Relaxed point defects in Ga2SeTe (R3m)

Each is one defect in a periodic cell, named by the atoms that it adds and removes. Nearby atoms may have rearranged, and its site needn't be the most stable one. Unless it was free, the lattice is the bulk crystal's, which may come from another functional.

Se in place of one Ga atom (Ga23Se13Te12, charge -5), relaxed in r2SCAN+rVV10:
48
Lattice="-7.8426 2.2639 -8.2103 -1.9606 -7.9238 -8.2103 -9.8032 1.132 8.2103" pbc="T T T"
Se -12.276 -4.117 -12.614
Ga -10.032 -5.757 -12.335
Te -9.813 -3.512 -9.759
Te -13.785 -3.334 -9.494
Te -5.82 -3.317 -9.462
Ga -7.83 -4.66 -8.423
Ga -11.757 -4.551 -8.362
Ga -9.581 -1.257 -8.421
Ga -15.82 -4.445 -8.219
Se -8.572 1.686 -6.821
Ga -9.452 -0.471 -6.112
Ga -3.946 -4.654 -5.969
Ga -7.946 -4.496 -5.997
Ga -11.653 -4.549 -5.938
Ga -6.023 -1.038 -5.94
Ga -15.657 -4.443 -5.813
Ga -13.602 -1.048 -5.85
Se -5.866 -3.361 -5.077
Se -7.973 -6.758 -4.892
Se -13.575 -3.355 -4.851
Se -11.633 0.121 -4.88
Se -9.816 -3.503 -4.837
Se -2.027 -3.407 -4.847
Se -3.972 -0.002 -4.836
Se -15.591 0.105 -4.828
Se -17.371 -3.215 -4.619
Se -7.782 -0.615 -4.374
Te -13.823 -5.547 -1.84
Te -17.683 1.01 -1.83
Te -9.894 1.103 -1.468
Te -11.735 -2.272 -1.381
Te -5.76 0.993 -1.422
Te -13.764 1.207 -1.362
Te -7.854 -2.342 -1.304
Te -3.77 -2.184 -1.242
Te -10.128 -5.83 -1.074
Ga -13.683 -3.591 -0.184
Ga -7.809 0.044 -0.221
Ga -15.911 0.21 -0.158
Ga -11.831 -0.008 -0.094
Ga -9.83 -3.522 -0.018
Ga -5.786 -3.306 -0.026
Ga -2.841 -0.084 0.202
Ga -7.892 0.034 2.199
Ga -11.837 -0.018 2.315
Ga -3.918 0.224 2.349
Ga -9.742 -3.385 2.393
Se -9.86 1.093 3.341

Se in place of one Ga atom (Ga23Se13Te12, charge -4, atomic moments summing to 0.6 μB), loosely relaxed in r2SCAN+rVV10:
48
Lattice="-7.8426 2.2639 -8.2103 -1.9606 -7.9238 -8.2103 -9.8032 1.132 8.2103" pbc="T T T"
Ga -10.007 -5.712 -12.93
Se -7.688 -4.418 -12.837
Se -12.112 -4.207 -12.622
Te -9.805 -3.552 -9.712
Te -13.787 -3.348 -9.499
Te -5.846 -3.322 -9.449
Ga -9.553 -1.275 -8.459
Ga -7.821 -4.662 -8.36
Ga -11.774 -4.554 -8.316
Ga -15.826 -4.456 -8.235
Se -8.588 1.655 -7.046
Ga -9.467 -0.538 -6.126
Ga -3.955 -4.602 -5.943
Ga -11.668 -4.51 -5.891
Ga -7.944 -4.503 -5.938
Ga -13.623 -1.056 -5.863
Ga -6.001 -1.032 -5.912
Ga -15.666 -4.471 -5.821
Se -5.889 -3.354 -4.985
Se -11.619 0.114 -4.895
Se -7.939 -6.762 -4.814
Se -9.802 -3.444 -4.811
Se -2.028 -3.388 -4.825
Se -13.621 -3.337 -4.823
Se -3.954 -0.005 -4.822
Se -15.596 0.052 -4.783
Se -7.754 -0.374 -4.348
Te -17.648 0.975 -1.851
Te -13.853 -5.499 -1.834
Te -11.734 -2.259 -1.369
Te -9.854 1.095 -1.416
Te -7.86 -2.346 -1.329
Te -5.762 0.982 -1.345
Te -13.738 1.187 -1.346
Te -3.777 -2.231 -1.246
Te -10.111 -5.804 -1.101
Ga -13.687 -3.564 -0.168
Ga -7.806 0.003 -0.153
Ga -11.803 -0.008 -0.076
Ga -15.895 0.2 -0.142
Ga -9.825 -3.513 -0.027
Ga -5.811 -3.321 -0.043
Ga -3.038 -0.04 0.138
Ga -11.795 0.005 2.334
Ga -7.873 0.007 2.27
Ga -9.769 -3.38 2.397
Ga -3.922 0.199 2.385
Se -9.827 1.124 3.381
